Relaxed point defects in Hg11O4I2BrCl (P1)

Each is one defect in a periodic cell, named by the atoms that it adds and removes. Nearby atoms may have rearranged, and its site needn't be the most stable one. Unless it was free, the lattice is the bulk crystal's, which may come from another functional.

One Hg vacancy (Br3Cl3Hg32I6O12, charge -2), loosely relaxed in r2SCAN+rVV10:
56
Lattice="-6.8577 7.0379 -0.0173 0.7046 1.9646 -10.1578 -12.7892 -7.0257 0.2285" pbc="T T T"
Hg -6.101 8.884 -10.101
Hg -5.783 2.035 -10.042
Br -14.667 0.023 -9.662
Br -8.119 0.115 -9.744
Br -8.434 6.982 -9.694
Hg -9.41 2.976 -9.302
Hg -2.802 3.029 -9.207
Hg -16.049 3.137 -9.057
O -13.425 3.073 -8.596
O -6.864 3.236 -8.631
O -13.114 -3.994 -8.422
Hg -12.512 4.952 -8.207
Hg -5.961 5.153 -8.18
Hg -12.094 -2.157 -7.891
Hg -10.564 -0.05 -7.781
Hg -4.076 -0.06 -7.788
Hg -17.219 0.198 -7.524
O -3.118 1.824 -7.405
O -9.664 1.883 -7.431
O -16.247 2.028 -7.272
Hg -0.535 1.995 -6.759
Hg -7.192 2.067 -6.815
Hg -13.949 1.904 -6.733
Cl -14.906 -2.072 -6.557
Cl -8.065 -2.063 -6.42
Cl -8.504 4.847 -6.329
Hg -10.827 3.034 -6.061
Hg -4.218 3.077 -6.069
Hg -11.386 -3.007 -5.099
Hg -13.488 0.166 -4.872
Hg -7.051 0.451 -4.821
Hg -0.392 0.622 -4.602
Hg -12.403 4.443 -4.612
Hg -5.773 4.548 -4.65
I -3.779 0.55 -4.012
I -10.252 0.635 -3.929
I -16.84 0.544 -3.847
O -13.24 -1.46 -3.54
O -6.779 -1.225 -3.44
O -7.035 5.813 -3.431
Hg -8.603 -2.102 -3.055
Hg -15.056 -2.152 -2.987
Hg -8.869 5.004 -3.03
O -10.412 -2.965 -2.621
O -4.085 4.098 -2.631
O -10.696 4.199 -2.558
I -7.073 2.412 -1.998
I -13.628 2.446 -1.921
I -13.368 -4.749 -1.712
Hg -11.755 -1.523 -1.602
Hg -5.065 -1.469 -1.368
Hg -5.249 5.519 -1.435
Hg -10.385 2.474 -1.236
Hg -3.771 2.498 -1.171
Hg -10.066 -4.482 -1.054
Hg -13.079 -0.098 0.12

One Hg vacancy (Br3Cl3Hg32I6O12, charge -1, atomic moments summing to 0.7 μB), loosely relaxed in r2SCAN+rVV10:
56
Lattice="-6.8577 7.0379 -0.0173 0.7046 1.9646 -10.1578 -12.7892 -7.0257 0.2285" pbc="T T T"
Hg -6.103 8.847 -10.052
Hg -12.383 1.913 -10.01
Hg -5.804 2.003 -10.029
Br -8.163 0.085 -9.809
Br -8.435 6.972 -9.666
Br -14.631 -0.007 -9.606
Hg -9.394 2.926 -9.316
Hg -2.792 3.004 -9.261
Hg -16.027 3.141 -9.123
O -13.437 3.116 -8.581
O -6.866 3.228 -8.63
O -13.104 -3.975 -8.411
Hg -12.538 5.001 -8.163
Hg -5.974 5.166 -8.204
Hg -12.076 -2.143 -8.009
Hg -4.03 -0.06 -7.759
Hg -10.501 -0.128 -7.694
Hg -17.247 0.224 -7.559
O -9.652 1.832 -7.438
O -3.036 1.844 -7.398
O -16.289 2.073 -7.31
Hg -7.181 2.075 -6.804
Hg -14 1.91 -6.734
Hg -0.635 2.141 -6.665
Cl -14.85 -2.105 -6.476
Cl -8.159 -2.029 -6.417
Cl -8.505 4.864 -6.326
Hg -10.817 3.012 -6.094
Hg -4.203 3.089 -6.085
Hg -13.423 0.204 -4.886
Hg -7.012 0.448 -4.807
Hg -11.729 -3.163 -4.724
Hg -5.792 4.557 -4.69
Hg -12.387 4.417 -4.628
Hg -0.387 0.706 -4.503
I -16.813 0.581 -3.955
I -10.261 0.581 -3.963
I -3.743 0.567 -4.011
O -13.172 -1.517 -3.591
O -6.753 -1.25 -3.453
O -7.022 5.824 -3.442
Hg -8.604 -2.105 -3.125
Hg -15.026 -2.152 -3.019
Hg -8.857 4.999 -3.037
O -10.443 -2.932 -2.682
O -4.063 4.141 -2.646
O -10.682 4.19 -2.552
I -13.624 2.403 -2.011
I -7.076 2.41 -2.007
I -13.342 -4.701 -1.649
Hg -11.721 -1.478 -1.542
Hg -5.075 -1.492 -1.37
Hg -5.25 5.521 -1.439
Hg -10.032 -4.547 -1.169
Hg -10.369 2.485 -1.209
Hg -3.808 2.495 -1.213

One O vacancy (Br3Cl3Hg33I6O11, charge +2), loosely relaxed in r2SCAN+rVV10:
56
Lattice="-6.8577 7.0379 -0.0173 0.7046 1.9646 -10.1578 -12.7892 -7.0257 0.2285" pbc="T T T"
Hg -5.824 1.931 -10.037
Hg -12.051 -5.05 -9.699
Br -8.134 -0.165 -9.707
Br -8.379 6.89 -9.678
Hg -9.281 2.886 -9.434
Hg -2.846 3.126 -9.278
Hg -15.459 3.273 -9.287
Br -14.742 0.302 -9.172
O -13.154 3.126 -8.657
O -6.994 3.055 -8.678
O -13.195 -3.852 -8.372
Hg -12.249 5.029 -8.336
Hg -6.526 5.266 -8.279
Hg -12.149 -2.003 -8.09
Hg -4 6.049 -8.131
Hg -10.585 0.017 -7.794
Hg -3.992 0.073 -7.845
O -9.588 1.886 -7.486
O -3.111 1.964 -7.433
Hg -7.15 1.867 -6.89
Hg -13.438 2.008 -6.781
Hg -0.676 2.013 -6.772
Cl -8.604 -2.858 -6.691
Cl -8.426 5.024 -6.39
Cl -14.826 -2.046 -6.263
Hg -10.586 3.143 -6.095
Hg -4.316 3.057 -6.043
Hg -10.605 -4.032 -5.278
Hg -12.399 -2.227 -4.787
Hg -6.973 0.434 -4.761
Hg -0.532 0.473 -4.719
Hg -12.187 4.519 -4.636
Hg -13.545 0.857 -4.469
Hg -5.848 4.454 -4.543
I -16.781 0.506 -4.437
I -10.256 0.48 -4.086
I -3.703 0.626 -3.906
O -6.701 -1.32 -3.471
O -7.012 5.864 -3.359
O -13.434 -1.016 -3.285
Hg -8.509 -2.179 -3.045
Hg -8.826 5.016 -2.916
O -10.342 -3.036 -2.712
Hg -15.172 -1.885 -2.733
O -10.668 4.188 -2.556
O -4.162 4.298 -2.485
I -7.074 2.331 -2.103
I -13.662 2.372 -1.905
I -13.341 -4.538 -1.7
Hg -11.555 -1.648 -1.537
Hg -10.378 2.349 -1.378
Hg -3.914 2.363 -1.382
Hg -10.288 -4.705 -1.264
Hg -5.038 -1.521 -1.337
Hg -5.373 5.554 -1.249
Hg -12.852 -0.081 0.03

One O vacancy (Br3Cl3Hg33I6O11, charge -2), loosely relaxed in r2SCAN+rVV10:
56
Lattice="-6.8577 7.0379 -0.0173 0.7046 1.9646 -10.1578 -12.7892 -7.0257 0.2285" pbc="T T T"
Hg -5.908 1.786 -10.007
Hg -12.017 -5.049 -9.762
Br -8.393 6.94 -9.579
Br -8.145 -0.295 -9.403
Br -14.719 -0.007 -9.351
Hg -9.38 2.97 -9.362
Hg -2.937 3.013 -9.291
Hg -9.305 -3.366 -9.068
O -7.056 2.981 -8.699
O -13.504 3.157 -8.688
O -13.273 -3.869 -8.465
Hg -5.838 4.949 -8.391
Hg -12.522 4.996 -8.243
Hg -12.383 -1.937 -8.083
Hg -4.056 -0.064 -7.782
Hg -10.816 0.098 -7.763
O -9.741 1.937 -7.455
Hg -17.294 0.211 -7.417
O -3.2 1.868 -7.438
Hg -13.755 1.935 -6.903
Hg -7.257 1.891 -6.844
Hg -0.705 2.026 -6.828
Hg -10.317 -4.129 -6.634
Cl -14.825 -2.219 -6.252
Cl -8.447 4.846 -6.221
Hg -4.322 3.092 -6.081
Hg -10.761 3.214 -6.059
Cl -7.993 -2.32 -6.03
Hg -13.49 0.262 -4.953
Hg -0.456 0.5 -4.774
Hg -11.688 -2.793 -4.721
Hg -6.983 0.494 -4.71
Hg -5.763 4.503 -4.508
Hg -12.332 4.55 -4.522
I -16.703 0.407 -4.16
I -10.242 0.662 -4.067
I -3.732 0.576 -3.99
O -13.129 -1.33 -3.548
O -6.953 5.93 -3.355
O -6.71 -1.153 -3.276
Hg -14.948 -2.049 -2.922
Hg -8.554 -1.99 -2.906
Hg -8.764 5.077 -2.909
O -10.381 -2.813 -2.573
O -10.594 4.238 -2.531
O -4.002 4.284 -2.522
I -13.562 2.386 -2.083
I -7.032 2.4 -2.028
I -13.338 -4.607 -1.775
Hg -9.985 -5.073 -1.591
Hg -11.654 -1.568 -1.401
Hg -10.404 2.343 -1.396
Hg -4.984 -1.556 -1.267
Hg -3.796 2.488 -1.267
Hg -17.936 -1.359 -1.058
Hg -13.145 -0.045 0.055

One O vacancy (Br3Cl3Hg33I6O11, charge -4), loosely relaxed in r2SCAN+rVV10:
56
Lattice="-6.8577 7.0379 -0.0173 0.7046 1.9646 -10.1578 -12.7892 -7.0257 0.2285" pbc="T T T"
Hg -5.811 1.904 -9.991
Hg -18.915 1.956 -9.882
Br -8.391 6.96 -9.837
Br -14.734 -0.29 -9.415
Hg -9.355 3.133 -9.351
Hg -2.852 2.907 -9.341
Br -7.829 -0.271 -9.184
Hg -15.992 3.35 -9.216
O -13.702 3.075 -8.753
O -6.92 3.118 -8.617
O -13.306 -3.98 -8.542
Hg -12.54 4.853 -8.344
Hg -11.546 -2.317 -8.228
Hg -6.005 5.016 -8.244
Hg -11.146 0.375 -7.954
Hg -4.008 -0.221 -7.812
Hg -17.256 0.052 -7.656
O -3.125 1.765 -7.471
O -9.541 2.108 -7.499
O -16.28 1.891 -7.331
Hg -13.827 1.781 -6.965
Hg -0.62 2.046 -6.883
Hg -7.293 1.845 -6.807
Cl -8.515 5.128 -6.431
Cl -8.16 -2.278 -6.189
Hg -10.829 3.167 -6.173
Hg -4.267 2.957 -6.133
Cl -14.675 -2.394 -5.914
Hg -10.431 -3.923 -5.84
Hg -7.248 7.547 -4.851
Hg -13.495 0.326 -4.836
Hg -7.04 0.266 -4.788
Hg -12.529 4.347 -4.648
Hg -5.771 4.412 -4.639
Hg -11.771 -2.538 -4.088
I -10.239 0.74 -4.132
I -3.74 0.603 -3.984
I -16.821 0.423 -3.932
O -6.993 5.814 -3.501
O -6.841 -1.345 -3.368
O -13.165 -1.106 -3.176
Hg -8.846 5.029 -3.115
Hg -14.971 -1.991 -2.751
O -10.69 4.25 -2.7
O -4.042 4.218 -2.595
Hg -8.757 -2.085 -2.527
I -13.56 2.355 -2.154
I -7.032 2.433 -2.069
I -13.377 -4.702 -1.897
Hg -5.14 -1.446 -1.52
Hg -10.122 -4.318 -1.41
Hg -5.237 5.627 -1.424
Hg -3.857 2.458 -1.258
Hg -10.444 2.553 -1.332
Hg -10.885 -1.015 -1.161
Hg -13.29 -0.253 -0.118

One O vacancy (Br3Cl3Hg33I6O11, charge -1, atomic moments summing to 0.7 μB), loosely relaxed in r2SCAN+rVV10:
56
Lattice="-6.8577 7.0379 -0.0173 0.7046 1.9646 -10.1578 -12.7892 -7.0257 0.2285" pbc="T T T"
Hg -5.884 1.875 -10.023
Hg -18.881 1.978 -9.827
Br -8.399 6.973 -9.611
Br -8.124 -0.226 -9.471
Br -14.733 0.014 -9.304
Hg -9.396 2.966 -9.342
Hg -2.913 3.05 -9.289
Hg -9.155 -3.58 -9.022
O -6.999 3.08 -8.677
O -13.452 3.152 -8.659
O -13.244 -3.884 -8.476
Hg -12.497 5.019 -8.251
Hg -5.978 5.046 -8.323
Hg -12.338 -1.968 -8.082
Hg -10.704 0.036 -7.771
Hg -4.053 -0.016 -7.802
Hg -17.281 0.196 -7.51
O -9.698 1.915 -7.451
O -3.186 1.91 -7.444
Hg -13.67 1.921 -6.874
Hg -7.218 1.922 -6.853
Hg -0.689 2.009 -6.851
Hg -10.291 -4.234 -6.509
Cl -14.826 -2.179 -6.264
Cl -8.473 4.861 -6.27
Cl -8.082 -2.304 -6.149
Hg -4.296 3.121 -6.067
Hg -10.741 3.164 -6.052
Hg -13.479 0.249 -4.917
Hg -0.501 0.488 -4.797
Hg -11.741 -2.79 -4.737
Hg -6.988 0.468 -4.741
Hg -12.329 4.512 -4.563
Hg -5.81 4.52 -4.543
I -16.757 0.501 -4.035
I -10.236 0.629 -4.02
I -3.728 0.598 -3.976
O -13.136 -1.362 -3.531
O -7.018 5.914 -3.382
O -6.713 -1.201 -3.34
Hg -14.964 -2.069 -2.935
Hg -8.549 -2.037 -2.946
Hg -8.824 5.057 -2.924
O -10.37 -2.86 -2.558
O -10.648 4.211 -2.52
O -4.014 4.274 -2.548
I -13.609 2.354 -2.047
I -7.045 2.418 -2.037
I -13.312 -4.609 -1.758
Hg -10.028 -4.915 -1.457
Hg -11.653 -1.59 -1.398
Hg -5.038 -1.545 -1.292
Hg -10.389 2.365 -1.341
Hg -3.82 2.495 -1.274
Hg -5.184 5.643 -1.331
Hg -13.115 -0.054 0.067

One O vacancy (Br3Cl3Hg33I6O11, charge -3, atomic moments summing to 0.7 μB), relaxed in r2SCAN+rVV10:
56
Lattice="-6.8577 7.0379 -0.0173 0.7046 1.9646 -10.1578 -12.7892 -7.0257 0.2285" pbc="T T T"
Hg -6.129 8.956 -10.12
Hg -5.775 1.922 -9.999
Br -8.398 6.926 -9.805
Br -14.697 -0.143 -9.523
Br -7.912 -0.15 -9.285
Hg -2.818 2.956 -9.328
Hg -9.334 3.087 -9.327
Hg -16.036 3.399 -9.113
O -13.671 3.109 -8.761
O -6.894 3.106 -8.603
O -13.267 -3.987 -8.523
Hg -12.57 4.919 -8.35
Hg -11.64 -2.274 -8.276
Hg -5.985 5.009 -8.246
Hg -4.023 -0.18 -7.838
Hg -11.062 0.333 -7.805
Hg -17.25 0.051 -7.647
O -3.124 1.778 -7.483
O -9.551 2.106 -7.443
O -16.278 1.894 -7.308
Hg -13.815 1.85 -6.951
Hg -0.634 2.018 -6.873
Hg -7.26 1.83 -6.8
Cl -8.514 5.126 -6.44
Cl -8.159 -2.254 -6.246
Hg -4.266 2.963 -6.133
Hg -10.796 3.23 -6.134
Cl -14.692 -2.331 -6.023
Hg -10.421 -3.93 -5.835
Hg -7.05 0.261 -4.754
Hg -13.539 0.411 -4.822
Hg -7.272 7.534 -4.83
Hg -5.791 4.408 -4.653
Hg -12.515 4.369 -4.604
Hg -11.932 -2.5 -4.306
I -10.253 0.701 -4.122
I -3.721 0.594 -3.954
I -16.805 0.48 -3.933
O -7.005 5.805 -3.496
O -6.871 -1.37 -3.338
O -13.231 -1.108 -3.251
Hg -8.846 5.003 -3.083
Hg -15.024 -2.008 -2.82
O -10.674 4.191 -2.653
Hg -8.809 -2.145 -2.606
O -4.076 4.199 -2.629
I -13.524 2.298 -2.061
I -7.03 2.418 -2.059
I -13.274 -4.595 -1.882
Hg -5.095 -1.484 -1.473
Hg -10.006 -4.431 -1.37
Hg -5.264 5.593 -1.437
Hg -11.107 -1.314 -1.332
Hg -10.379 2.444 -1.348
Hg -3.818 2.476 -1.264
Hg -13.1 -0.212 0.096

One I vacancy (Br3Cl3Hg33I5O12, charge +1), loosely relaxed in r2SCAN+rVV10:
56
Lattice="-6.8577 7.0379 -0.0173 0.7046 1.9646 -10.1578 -12.7892 -7.0257 0.2285" pbc="T T T"
Hg -6.151 8.937 -10.148
Hg -12.389 1.933 -10.009
Hg -5.84 1.934 -10.033
Br -8.085 -0.1 -9.589
Br -8.387 6.921 -9.619
Br -14.63 -0.096 -9.496
Hg -2.88 2.98 -9.401
Hg -15.943 2.992 -9.277
Hg -9.395 2.948 -9.244
O -13.494 3.131 -8.617
O -6.948 3.096 -8.621
O -13.228 -3.938 -8.544
Hg -12.322 -2.022 -8.207
Hg -6.041 5.014 -8.24
Hg -12.623 5.055 -8.202
Hg -10.66 -0.07 -7.849
Hg -4.12 -0.007 -7.812
Hg -17.189 -0.017 -7.695
O -3.137 1.888 -7.531
O -9.677 1.795 -7.395
O -16.231 1.897 -7.412
Hg -0.681 1.967 -6.911
Hg -13.758 1.954 -6.803
Hg -7.233 1.954 -6.776
Cl -8.476 4.823 -6.356
Cl -8.147 -2.178 -6.254
Cl -14.687 -2.167 -6.21
Hg -4.201 3.124 -6.153
Hg -10.765 3.095 -6.113
Hg -10.443 -3.913 -6.017
Hg -13.6 0.428 -4.762
Hg -7.287 7.525 -4.85
Hg -6.893 0.488 -4.694
Hg -5.764 4.524 -4.684
Hg -12.322 4.449 -4.592
Hg -12.043 -2.56 -4.547
I -3.727 0.584 -4.086
I -16.778 0.6 -3.95
O -6.987 5.845 -3.479
O -6.666 -1.252 -3.364
O -13.202 -1.179 -3.336
Hg -8.812 5.028 -3.033
Hg -15.03 -2.007 -2.852
Hg -8.492 -2.036 -2.93
O -4.079 4.211 -2.637
O -10.325 -2.8 -2.51
O -10.625 4.209 -2.531
I -7.202 2.287 -2.088
I -13.534 2.355 -1.999
I -13.28 -4.623 -1.871
Hg -5.018 -1.469 -1.351
Hg -3.808 2.454 -1.356
Hg -5.306 5.522 -1.428
Hg -10.009 -4.627 -1.263
Hg -11.57 -1.56 -1.24
Hg -10.319 2.62 -1.066

One I vacancy (Br3Cl3Hg33I5O12, charge +3), loosely relaxed in r2SCAN+rVV10:
56
Lattice="-6.8577 7.0379 -0.0173 0.7046 1.9646 -10.1578 -12.7892 -7.0257 0.2285" pbc="T T T"
Hg -5.799 1.75 -9.7
Br -8.159 -0.058 -9.637
Br -8.393 6.862 -9.602
Br -14.674 -0.16 -9.495
Hg -9.443 2.8 -9.506
Hg -2.853 2.917 -9.44
Hg -15.991 3.085 -9.412
O -13.618 3.18 -8.762
O -13.238 -4.034 -8.566
O -6.901 2.994 -8.352
Hg -12.366 -2.127 -8.242
Hg -12.661 5.037 -8.19
Hg -6.128 5.055 -8.064
Hg -10.848 -0.076 -7.933
Hg -4.029 -0.148 -7.759
Hg -17.25 0.021 -7.741
O -3.149 1.834 -7.562
O -16.261 1.942 -7.565
O -9.965 1.862 -7.626
Hg -0.713 1.898 -6.919
Hg -13.886 1.965 -6.933
Hg -7.702 2.091 -6.638
Cl -8.623 4.893 -6.381
Hg -4.272 3.081 -6.259
Cl -8.018 -2.29 -6.223
Cl -14.787 -2.215 -6.234
Hg -11 3.134 -6.246
Hg -10.428 -3.869 -6.146
Hg -13.56 0.296 -5.029
Hg -7.171 7.515 -4.84
Hg -12.01 -2.548 -4.654
Hg -5.803 4.451 -4.729
I -8.986 0.959 -4.544
Hg -12.384 4.427 -4.547
I -3.811 0.525 -4.307
I -16.684 0.717 -3.98
O -13.188 -1.156 -3.462
O -6.983 5.77 -3.502
Hg -6.325 0.719 -3.164
Hg -8.83 5.037 -3.062
Hg -15.02 -1.996 -3.004
O -6.61 -1.559 -3.014
Hg -8.534 -2.129 -2.838
O -4.029 4.198 -2.701
O -10.451 -2.716 -2.612
O -10.644 4.252 -2.516
I -13.344 -4.702 -1.99
Hg -5.219 5.577 -1.506
Hg -10.249 -4.634 -1.433
Hg -11.695 -1.494 -1.354
I -6.997 2.656 -1.358
Hg -3.624 2.556 -1.291
Hg -10.28 2.566 -1.222
Hg -4.922 -1.541 -1.101
Hg -6.832 6.93 -0.031
Hg -13.238 -0.051 0.102

One Br vacancy (Br2Cl3Hg33I6O12, charge +1), loosely relaxed in r2SCAN+rVV10:
56
Lattice="-6.8577 7.0379 -0.0173 0.7046 1.9646 -10.1578 -12.7892 -7.0257 0.2285" pbc="T T T"
Hg -5.824 1.951 -10.073
Hg -6.148 8.939 -10.136
Hg -12.4 1.887 -9.982
Br -8.434 6.945 -9.684
Br -14.646 -0.102 -9.492
Hg -2.84 2.934 -9.414
Hg -9.446 3.017 -9.307
Hg -15.938 3.003 -9.224
O -6.973 3.106 -8.705
O -13.45 3.095 -8.566
O -13.216 -3.928 -8.518
Hg -6.073 5.046 -8.312
Hg -12.402 -1.987 -8.098
Hg -12.444 4.941 -8.144
Hg -4.03 -0.042 -7.781
Hg -17.198 -0.018 -7.697
Hg -10.789 -0.003 -7.683
O -9.63 1.787 -7.507
O -3.131 1.89 -7.517
O -16.233 1.884 -7.368
Hg -0.665 1.97 -6.885
Hg -7.177 2.039 -6.808
Hg -13.78 1.976 -6.717
Cl -8.146 -2.104 -6.404
Cl -8.457 4.848 -6.422
Cl -14.684 -2.146 -6.193
Hg -10.675 3.045 -6.076
Hg -4.196 3.142 -6.149
Hg -10.434 -3.903 -5.984
Hg -6.952 0.51 -4.766
Hg -7.287 7.545 -4.811
Hg -12.27 4.488 -4.675
Hg -5.762 4.536 -4.68
Hg -13.558 0.486 -4.643
Hg -12.001 -2.511 -4.512
I -3.706 0.581 -4.107
I -10.249 0.585 -3.985
I -16.785 0.616 -3.873
O -6.662 -1.235 -3.475
O -7.006 5.837 -3.472
O -13.233 -1.202 -3.285
Hg -8.487 -2.03 -3.008
Hg -8.839 5.028 -3.034
Hg -15.059 -2.038 -2.845
O -10.666 4.202 -2.588
O -4.097 4.172 -2.626
O -10.27 -2.819 -2.405
I -7.077 2.39 -2.027
I -13.279 -4.644 -1.834
I -13.615 2.47 -1.817
Hg -5.075 -1.561 -1.364
Hg -3.802 2.387 -1.384
Hg -5.334 5.479 -1.41
Hg -11.576 -1.528 -1.282
Hg -10.345 2.432 -1.311
Hg -10.032 -4.691 -1.242

One Cl vacancy (Br3Cl2Hg33I6O12, charge +1), loosely relaxed in r2SCAN+rVV10:
56
Lattice="-6.8577 7.0379 -0.0173 0.7046 1.9646 -10.1578 -12.7892 -7.0257 0.2285" pbc="T T T"
Hg -6.153 8.918 -10.145
Hg -5.849 1.891 -10.048
Hg -12.453 1.95 -9.982
Br -8.376 6.897 -9.688
Br -8.061 -0.213 -9.416
Br -14.652 -0.096 -9.449
Hg -9.402 2.975 -9.358
Hg -2.847 2.972 -9.409
Hg -15.985 2.928 -9.253
O -6.955 3.11 -8.69
O -13.529 3.175 -8.557
O -13.193 -3.934 -8.522
Hg -12.418 4.987 -8.3
Hg -6.055 5.031 -8.287
Hg -12.317 -2.007 -8.15
Hg -3.956 -0.053 -7.864
Hg -10.724 0.023 -7.811
Hg -17.158 -0.05 -7.673
O -9.715 1.901 -7.489
O -3.097 1.89 -7.527
O -16.207 1.894 -7.342
Hg -0.681 1.989 -6.882
Hg -13.715 1.885 -6.792
Hg -7.236 1.981 -6.833
Cl -8.467 4.87 -6.395
Cl -14.645 -2.174 -6.194
Hg -4.196 3.121 -6.163
Hg -10.751 3.127 -6.086
Hg -10.494 -4.001 -5.957
Hg -0.431 0.519 -4.793
Hg -6.972 0.608 -4.669
Hg -5.761 4.535 -4.709
Hg -13.534 0.494 -4.64
Hg -12.307 4.512 -4.604
Hg -11.973 -2.5 -4.488
I -10.263 0.518 -4.091
I -3.73 0.565 -4.104
I -16.796 0.572 -3.916
O -6.752 -1.233 -3.457
O -7.001 5.834 -3.49
O -13.223 -1.209 -3.283
Hg -8.831 5.016 -3.063
Hg -15.053 -2.042 -2.865
Hg -8.535 -2.021 -2.867
O -10.659 4.195 -2.602
O -4.095 4.178 -2.643
O -10.352 -2.823 -2.39
I -7.086 2.363 -2.057
I -13.619 2.378 -1.959
I -13.307 -4.654 -1.835
Hg -3.807 2.404 -1.386
Hg -5.336 5.484 -1.433
Hg -5.024 -1.537 -1.346
Hg -10.335 2.431 -1.326
Hg -10.061 -4.641 -1.186
Hg -11.608 -1.525 -1.207

One interstitial Hg atom (Br3Cl3Hg34I6O12, charge +2), loosely relaxed in r2SCAN+rVV10:
58
Lattice="-6.8577 7.0379 -0.0173 0.7046 1.9646 -10.1578 -12.7892 -7.0257 0.2285" pbc="T T T"
Hg -5.887 1.805 -9.852
Br -14.679 -0.086 -9.645
Hg -2.89 2.855 -9.499
Br -8.371 6.801 -9.546
Br -8.156 -0.154 -9.374
Hg -15.988 3.001 -9.278
Hg -9.386 2.894 -9.199
O -13.288 -4.086 -8.601
O -13.521 3.123 -8.618
O -6.945 3.141 -8.566
Hg -5.992 5.072 -8.492
Hg -12.516 -2.136 -8.329
Hg -12.465 4.928 -8.177
Hg -11.16 0.003 -7.966
Hg -4.063 -0.082 -7.752
Hg -17.112 -0.031 -7.81
O -3.158 1.868 -7.577
O -9.95 1.711 -7.412
O -16.211 1.886 -7.419
Hg -0.714 1.822 -6.959
Hg -13.776 1.861 -6.849
Hg -8.294 0.263 -6.472
Hg -6.934 2.629 -6.379
Cl -14.729 -2.174 -6.276
Cl -8.614 4.739 -6.264
Cl -8.188 -2.256 -6.205
Hg -4.076 3.274 -6.237
Hg -10.547 -4.044 -6.032
Hg -10.92 3.014 -5.977
Hg -7.262 7.551 -4.794
Hg -13.563 0.415 -4.737
Hg -5.644 4.676 -4.692
Hg -12.018 -2.601 -4.539
Hg -12.346 4.533 -4.503
Hg -6.632 0.901 -4.264
I -3.699 0.614 -4.234
I -16.817 0.483 -3.977
I -10.276 0.577 -3.981
O -7.025 5.815 -3.459
O -13.233 -1.253 -3.359
O -6.635 -1.129 -3.28
Hg -8.843 5.002 -2.986
Hg -15.046 -2.094 -2.904
Hg -8.474 -1.926 -2.874
O -4.103 4.12 -2.723
O -10.291 -2.781 -2.467
O -10.647 4.192 -2.445
I -13.641 2.392 -2.007
I -13.287 -4.692 -1.909
I -7.117 2.397 -1.849
Hg -5.269 5.46 -1.459
Hg -3.766 2.372 -1.431
Hg -11.583 -1.464 -1.331
Hg -10.039 -4.534 -1.196
Hg -5.079 -1.587 -1.215
Hg -10.369 2.48 -1.093
Hg -6.856 6.892 -0.049
Hg -13.14 0.047 0.055

One interstitial Hg atom (Br3Cl3Hg34I6O12, charge -2), loosely relaxed in r2SCAN+rVV10:
58
Lattice="-6.8577 7.0379 -0.0173 0.7046 1.9646 -10.1578 -12.7892 -7.0257 0.2285" pbc="T T T"
Hg -5.832 1.948 -10.076
Hg -12.088 1.786 -9.855
Hg -12.086 -4.886 -9.788
Hg -15.469 2.635 -9.685
Br -7.981 -0.032 -9.632
Br -8.331 6.989 -9.624
Br -14.513 -0.307 -9.497
Hg -10.338 -2.09 -9.256
Hg -2.919 3.044 -9.33
Hg -9.434 2.931 -9.22
O -6.97 3.135 -8.686
O -13.425 3.063 -8.584
O -13.342 -3.764 -8.453
Hg -12.532 4.968 -8.26
Hg -6.045 5.05 -8.3
Hg -4.074 -0.057 -7.858
Hg -12.75 -1.715 -7.668
Hg -17.198 0.026 -7.739
O -16.113 1.872 -7.629
O -3.183 1.869 -7.498
O -9.61 1.952 -7.268
Hg -11.046 0.271 -7.18
Hg -7.17 1.91 -6.89
Hg -0.691 1.96 -6.944
Hg -13.889 2.023 -6.675
Hg -10.476 -3.79 -6.439
Cl -8.426 4.995 -6.361
Cl -8.127 -2.053 -6.276
Cl -14.911 -2.22 -6.111
Hg -4.326 2.994 -6.089
Hg -10.67 3.288 -5.973
Hg -7.324 7.505 -4.889
Hg -7.044 0.416 -4.811
Hg -11.865 -2.521 -4.598
Hg -13.444 0.497 -4.614
Hg -5.772 4.47 -4.567
Hg -12.319 4.56 -4.495
I -16.871 0.439 -4.39
I -3.792 0.552 -4.004
I -10.163 0.659 -3.823
O -6.956 5.892 -3.411
O -13.154 -1.244 -3.278
O -6.772 -1.172 -3.329
Hg -8.562 -2.133 -3.017
Hg -8.766 5.079 -2.914
Hg -15.011 -1.961 -2.801
O -10.325 -3.111 -2.708
O -10.561 4.21 -2.478
O -4.085 4.351 -2.535
I -13.425 -4.789 -2.041
I -13.418 2.395 -1.98
I -7.017 2.449 -1.986
Hg -16.644 1.936 -1.808
Hg -5.327 5.73 -1.364
Hg -4.961 -1.496 -1.299
Hg -3.89 2.524 -1.295
Hg -11.66 -2.018 -1.23
Hg -10.27 2.421 -1.188
